Relaxed structures from a DFT study of these cases:
- an O vacancy near the interface of amorphous SiO2 on amorphous InGaZnO4
- an O vacancy with added 2 F near the interface of amorphous SiO2 on amorphous InGaZnO4

They can include metastable forms and reference structures, such as a clean host or a free molecule. Learned potentials proposed many of the starting structures, and made any amorphous part.

A periodic cell (F2Ga20In20O149Si35Zn20, charge +2), relaxed in HSE06:
246
Lattice="11 0 0 0 11 0 0 0 26.3236" pbc="T T T"
Si 9.29 10.072 0.103
O 4.688 10.29 0.073
O 7.597 9.968 0.177
O 6.69 1.899 0.415
O 9.748 0.53 0.464
O 1.518 7.475 0.516
Zn 8.821 2.13 0.551
O 4.618 3.758 0.573
Zn 0.413 5.788 0.558
Ga 6.237 0.156 0.669
O 2.111 2.483 0.708
O 2.049 10.411 0.791
In 5.364 5.806 0.884
O 9.508 6.013 1.002
O 6.621 7.458 1.124
O 9.962 9.024 1.175
Zn 2.98 3.865 1.916
In 8.593 7.57 1.867
Ga 0.87 8.723 1.877
In 1.832 0.986 2.147
O 9.077 3.173 2.163
O 1.04 4.729 2.191
O 6 10.816 2.441
Zn 4.535 9.407 2.591
O 4.277 5.442 2.651
O 2.644 8.47 2.816
Ga 10.689 3.598 2.856
O 10.934 7.491 3.103
O 0.686 10.27 3.117
O 6.001 2.884 3.184
O 3.446 10.941 3.299
O 0.512 2.049 3.412
O 3.159 2.543 3.393
Zn 7.845 2.465 3.41
Ga 5.512 4.553 3.744
Zn 3.618 7.02 3.711
O 8.136 8.549 3.653
Zn 7.373 10.307 3.76
In 4.974 1.236 3.888
O 6.982 5.644 3.903
Zn 0.782 5.908 3.856
Ga 2.197 9.842 4.125
O 8.549 0.816 4.193
O 5.082 8.28 4.175
O 10.306 4.526 4.482
In 10.614 0.58 4.627
Zn 6.787 7.442 4.773
In 9.914 8.153 4.784
O 2.379 6.167 4.955
Ga 2.461 2.205 5.067
O 6.147 10.987 5.186
In 8.365 4.939 5.322
O 1.721 0.543 5.385
O 4.739 4.63 5.428
O 7.267 3.144 5.601
O 2.581 9.011 5.691
O 4.206 1.916 5.849
Zn 5.03 9.467 5.827
O 10.533 9.817 5.751
O 8.555 6.934 5.856
O 0.145 6.988 6.128
O 1.784 3.557 6.17
Ga 3.091 4.932 6.24
In 7.878 1.175 6.286
O 10.062 1.811 6.295
Zn 10.797 3.614 6.258
Ga 5.525 3.342 6.546
Ga 1.849 7.517 6.476
O 6.151 8.072 6.777
In 1.903 10.458 7.219
O 9.387 4.744 7.289
O 3.053 6.406 7.428
O 8.085 10.457 7.446
O 6.066 1.763 7.547
Ga 9.931 6.599 7.489
O 4.207 10.157 7.526
Ga 4.396 0.981 7.593
O 6.605 4.707 7.566
Zn 9.948 9.783 7.606
O 3.877 3.826 7.788
Zn 4.93 6.99 7.786
Ga 7.437 8.777 7.892
O 2.65 1.232 8.163
O 1.568 8.584 8.168
Zn 10.335 1.599 8.302
O 9.132 8.076 8.291
O 8.455 2.147 8.433
Ga 2.319 2.991 8.445
O 0.249 10.911 8.474
Ga 8.038 3.942 8.572
O 5.938 5.519 8.555
O 0.501 3.213 8.748
O 0.34 6.116 8.769
Ga 6.744 1.467 9.297
In 2.164 6.99 9.43
O 4.252 7.758 9.495
Zn 4.793 4.159 9.631
O 6.752 9.075 9.602
O 4.933 0.802 9.663
Ga 10.79 4.647 9.686
In 4.694 9.744 9.679
O 6.607 3.29 9.891
O 8.936 4.848 9.945
Zn 0.9 9.684 10.034
O 3.086 3.089 10.225
O 3.533 5.631 10.642
O 7.556 0.673 10.734
O 2.821 10.174 10.776
In 8.284 9.706 10.867
O 10.265 10.314 10.926
In 3.117 1.184 11.009
F 6.404 6.292 11.144
Ga 4.682 6.959 11.15
O 1.398 8.009 11.152
O 0.518 4.941 11.361
Ga 8.197 5.699 11.44
O 9.738 2.419 11.496
In 7.7 2.581 11.646
Zn 2.382 4.307 11.567
O 9.09 7.212 11.766
Ga 10.589 0.845 11.925
O 1.272 1.586 12.037
O 4.7 8.514 12.103
In 0.182 6.899 12.448
O 5.871 2.517 12.572
Zn 10.464 3.809 12.658
O 7.898 4.419 12.671
In 2.676 8.967 12.809
O 7.587 9.458 12.796
O 3.641 1.204 13.063
F 4.449 5.817 13.278
O 9.903 0.051 13.515
O 2.478 4.181 13.501
O 2.159 6.872 13.484
O 5.938 0.063 13.636
Si 5.145 1.485 13.615
Zn 8.547 7.938 13.581
Ga 5.761 9.165 13.559
O 10.311 5.471 13.731
O 10.436 8.394 13.779
O 1.354 10.197 13.804
Zn 7.904 0.148 13.867
In 1.912 2.03 14.04
Si 3.017 5.618 14.056
O 10.864 2.676 14.201
Si 10.837 9.888 14.238
O 8.209 2.064 14.261
In 6.688 3.651 14.406
O 6.692 7.787 14.441
O 4.085 9.21 14.544
O 5.22 2.308 14.971
Si 9.549 2.51 15.114
Si 9.792 5.444 15.255
O 6.308 5.303 15.4
O 8.65 6.597 15.43
O 9.071 4.012 15.58
O 3.338 5.65 15.612
Si 7 6.7 15.618
O 10.385 10.018 15.796
O 2.123 1.984 15.999
Si 4.085 9.669 16.124
O 0.053 5.649 16.204
O 9.83 1.536 16.349
O 5.425 10.554 16.308
O 2.774 10.495 16.536
O 7.926 10.812 16.504
Si 9.533 10.993 16.759
O 4.397 3.726 17.108
Si 3.561 5.087 17.126
O 6.637 7.292 17.061
O 4.249 8.416 17.107
Si 2.474 0.971 17.176
Si 6.523 0.179 17.295
O 6.314 1.776 17.463
O 2.07 4.905 17.739
Si 0.565 5.495 17.722
Si 5.266 7.458 17.915
O 3.783 1.394 18.045
Si 4.949 2.506 17.996
O 4.435 6.089 18.045
O 1.257 0.887 18.229
O 0.547 6.992 18.327
O 9.923 10.721 18.283
O 10.545 4.534 18.525
O 6.485 10.512 18.759
Si 10.937 0.693 19.112
O 10.085 2.05 19.315
O 5.769 8.059 19.334
O 5.329 3.075 19.461
O 2.585 8.101 19.633
Si 10.316 3.561 19.796
Si 1.135 7.392 19.766
Si 5.876 9.579 19.925
O 4.347 9.93 20.336
O 0.323 0.054 20.527
O 3.102 4.027 20.457
O 0.16 8.423 20.531
O 1.31 6.035 20.61
O 0.634 3.523 20.711
Si 4.675 3.837 20.708
O 9.068 4.085 20.698
O 5.268 5.332 20.911
Si 3.329 8.809 20.891
Si 1.752 4.58 21.118
O 6.725 9.75 21.275
Si 0.626 9.73 21.38
O 4.045 7.636 21.76
O 2.194 9.566 21.753
O 4.907 2.98 22.054
Si 5.005 6.386 22.103
Si 8.78 3.953 22.281
O 7.489 3.041 22.548
O 6.46 6.955 22.463
O 1.9 4.706 22.712
O 10.832 9.814 22.76
Si 6.748 10.357 22.791
O 6.065 0.818 22.874
O 8.893 8.033 22.851
Si 6.071 2.412 23.006
O 10.117 3.401 22.997
O 8.525 5.401 23.019
O 8.326 10.595 23.11
Si 7.853 6.872 23.225
O 4.353 5.552 23.36
Si 9.426 9.466 23.419
Si 2.904 5.038 23.91
O 6.073 9.38 23.863
O 5.736 2.856 24.532
Si 10.531 3.43 24.56
O 0.694 2.341 24.812
O 2.942 3.67 24.796
O 2.341 6.308 24.758
O 7.586 6.913 24.837
O 9.67 9.408 25.007
O 2.937 0.898 25.112
O 2.788 9.064 25.063
O 10.857 4.916 25.166
O 9.097 3.168 25.311
Si 2.201 2.345 25.408
In 8.678 5.253 25.633
In 6.186 8.426 25.616
Si 2.719 7.562 25.706
Si 3.099 10.454 25.875
Si 5.917 3.211 26.089
O 4.276 7.293 26.19
O 6.84 4.551 26.308

A periodic cell (F2Ga20In20O149Si35Zn20), relaxed in HSE06:
246
Lattice="11 0 0 0 11 0 0 0 26.3236" pbc="T T T"
O 6.863 4.563 -0.002
O 4.764 10.333 0.01
Si 9.314 10.081 0.085
O 7.623 9.974 0.169
O 9.757 0.557 0.371
O 6.719 1.911 0.43
O 1.56 7.516 0.538
Zn 8.857 2.155 0.609
O 4.638 3.782 0.582
Zn 0.454 5.82 0.577
Ga 6.279 0.17 0.709
O 2.175 2.516 0.728
O 2.152 10.467 0.836
In 5.391 5.817 0.923
O 9.551 6.071 0.989
O 6.657 7.463 1.121
O 10.001 9.068 1.176
In 8.631 7.606 1.879
Ga 0.939 8.745 1.932
Zn 3.005 3.896 1.988
In 1.943 1.034 2.21
O 9.074 3.276 2.152
O 1.079 4.77 2.184
O 6.055 10.787 2.467
O 4.326 5.444 2.687
Zn 4.63 9.402 2.735
Ga 10.706 3.651 2.854
O 2.734 8.49 2.854
O 10.988 7.527 3.117
O 5.982 2.87 3.152
O 0.76 10.27 3.158
O 0.456 2.038 3.275
O 3.133 2.54 3.438
O 3.54 10.956 3.381
Zn 7.87 2.594 3.461
O 8.166 8.555 3.64
Ga 5.572 4.539 3.788
Zn 3.671 7.018 3.775
Zn 7.48 10.334 3.782
O 7.031 5.641 3.939
Zn 0.829 5.943 3.895
In 5.082 1.223 4.014
O 8.585 0.892 4.145
Ga 2.268 9.868 4.176
O 5.144 8.246 4.285
O 10.376 4.589 4.473
In 10.659 0.648 4.604
Zn 6.868 7.431 4.84
In 9.956 8.209 4.795
O 2.427 6.168 4.969
Ga 2.576 2.2 5.174
O 6.266 10.912 5.239
O 1.732 0.564 5.417
In 8.404 4.982 5.447
O 7.372 3.16 5.465
O 4.779 4.58 5.451
O 2.572 9.039 5.741
O 10.168 9.976 5.733
O 4.268 1.873 5.895
O 8.617 6.991 5.852
Zn 5.129 9.375 5.952
O 10.162 1.92 6.233
O 1.909 3.574 6.241
O 0.206 7.145 6.157
In 8.003 1.248 6.251
Zn 10.922 3.723 6.253
Ga 3.172 4.986 6.286
Ga 1.922 7.549 6.59
Ga 5.698 3.51 6.691
O 6.286 8 6.932
O 9.568 4.836 7.277
In 2.074 10.528 7.298
O 6.223 1.849 7.463
O 6.756 4.88 7.489
O 2.982 6.346 7.495
Ga 10.043 6.692 7.54
O 4.275 10.189 7.503
Ga 4.583 1.008 7.666
Zn 9.981 9.96 7.659
O 7.986 10.701 7.755
O 4.095 3.922 7.923
Ga 7.51 8.895 7.956
O 2.824 1.314 8.244
Zn 5.803 6.572 8.247
Zn 10.508 1.759 8.257
O 9.23 8.229 8.258
O 1.691 8.654 8.258
O 0.352 0.034 8.41
O 8.622 2.239 8.355
Ga 2.505 3.084 8.526
Ga 8.018 3.999 8.575
O 0.675 3.323 8.774
O 0.38 6.26 8.855
Ga 7.076 1.219 9.136
O 4.452 7.653 9.405
In 2.367 6.978 9.474
O 5.202 0.685 9.551
Ga 10.817 4.728 9.662
O 6.845 8.939 9.678
In 4.775 9.652 9.682
O 6.711 3.128 9.778
Zn 4.993 4.104 9.865
O 8.975 4.884 9.893
Zn 1.014 9.627 9.995
O 6.285 5.828 10.107
O 3.231 3.105 10.327
O 2.907 10.182 10.643
O 7.784 0.551 10.714
O 3.569 5.698 10.776
O 10.38 10.232 10.848
In 8.441 9.484 10.898
In 3.162 1.157 10.984
Ga 5.018 6.876 11.102
Ga 7.877 5.788 11.224
O 1.468 7.988 11.174
O 9.796 2.404 11.391
O 0.519 4.948 11.366
In 7.745 2.514 11.526
Zn 2.402 4.368 11.596
O 9.012 7.232 11.616
Ga 10.61 0.814 11.796
O 1.304 1.501 11.975
O 4.695 8.517 12.046
In 0.112 6.892 12.345
O 5.887 2.499 12.44
F 6.495 6.69 12.373
O 7.958 4.399 12.492
Zn 10.296 3.872 12.578
In 2.698 8.813 12.817
O 7.573 9.425 12.776
O 3.656 1.257 13.048
O 9.927 0.038 13.402
F 4.37 5.73 13.424
O 2.395 4.149 13.54
O 2.067 6.827 13.55
Zn 8.462 7.851 13.536
Ga 5.767 9.148 13.514
O 5.925 0.075 13.598
Si 5.178 1.523 13.557
Zn 7.906 0.159 13.666
O 10.253 5.514 13.709
O 10.351 8.371 13.682
O 1.355 10.082 13.762
In 1.871 2.042 13.959
O 8.208 2.053 14.136
O 10.836 2.709 14.119
Si 2.924 5.579 14.114
Si 10.814 9.848 14.138
In 6.721 3.765 14.196
O 4.091 9.177 14.531
O 6.74 8 14.686
O 5.314 2.404 14.877
Si 9.52 2.498 15.014
Si 9.767 5.429 15.232
O 6.325 5.369 15.289
O 9.022 3.994 15.504
O 8.663 6.599 15.487
O 3.208 5.632 15.686
Si 7.014 6.735 15.665
O 10.339 10.003 15.698
O 2.135 1.901 15.921
Si 4.102 9.638 16.099
O 0.037 5.548 16.2
O 9.804 1.527 16.259
O 5.389 10.595 16.29
O 7.909 10.8 16.523
O 2.775 10.421 16.564
Si 9.517 10.983 16.676
Si 2.479 0.928 17.124
O 4.389 3.732 17.119
O 4.329 8.39 17.081
Si 3.502 5.061 17.167
O 6.655 7.119 17.188
Si 6.507 0.178 17.273
O 6.309 1.774 17.469
Si 0.532 5.432 17.719
O 2.025 4.816 17.81
Si 5.259 7.402 17.946
O 3.774 1.381 18.004
Si 4.938 2.494 17.98
O 4.343 6.085 18.099
O 1.269 0.899 18.196
O 9.951 10.71 18.196
O 0.534 6.945 18.303
O 10.492 4.517 18.552
O 6.443 10.494 18.739
Si 10.944 0.668 19.051
O 10.09 2.016 19.31
O 5.728 8.041 19.367
O 5.296 3.04 19.467
O 2.562 8.093 19.603
Si 1.123 7.36 19.734
Si 10.299 3.524 19.808
Si 5.843 9.576 19.913
O 4.314 9.93 20.332
O 0.319 0.005 20.463
O 3.089 3.982 20.514
O 0.137 8.379 20.505
O 1.321 6.018 20.596
O 0.616 3.514 20.728
Si 4.67 3.807 20.72
O 9.05 4.022 20.722
O 5.255 5.309 20.897
Si 3.308 8.791 20.866
Si 1.738 4.568 21.137
Si 0.602 9.695 21.341
O 6.696 9.77 21.26
O 4.032 7.62 21.732
O 2.165 9.528 21.736
O 4.937 2.967 22.069
Si 4.998 6.377 22.08
Si 8.787 3.925 22.311
O 6.458 6.934 22.436
O 7.512 2.995 22.597
O 1.872 4.738 22.73
O 10.805 9.801 22.718
O 8.882 8.014 22.836
Si 6.736 10.34 22.789
O 6.051 0.798 22.92
Si 6.08 2.394 23.044
O 10.134 3.404 23.026
O 8.517 5.387 23.006
O 8.316 10.578 23.098
Si 7.84 6.855 23.22
O 4.342 5.557 23.341
Si 9.415 9.446 23.407
O 6.085 9.325 23.837
Si 2.895 5.072 23.917
O 5.742 2.861 24.558
Si 10.555 3.454 24.591
O 0.723 2.372 24.844
O 2.953 3.709 24.801
O 2.357 6.36 24.756
O 7.58 6.902 24.828
O 9.676 9.385 24.99
O 2.967 0.935 25.113
O 2.822 9.105 25.088
O 10.884 4.947 25.173
O 9.126 3.195 25.347
Si 2.235 2.379 25.437
In 6.196 8.448 25.636
In 8.696 5.272 25.665
Si 2.752 7.6 25.724
Si 3.16 10.499 25.892
Si 5.939 3.222 26.118
O 4.305 7.302 26.195
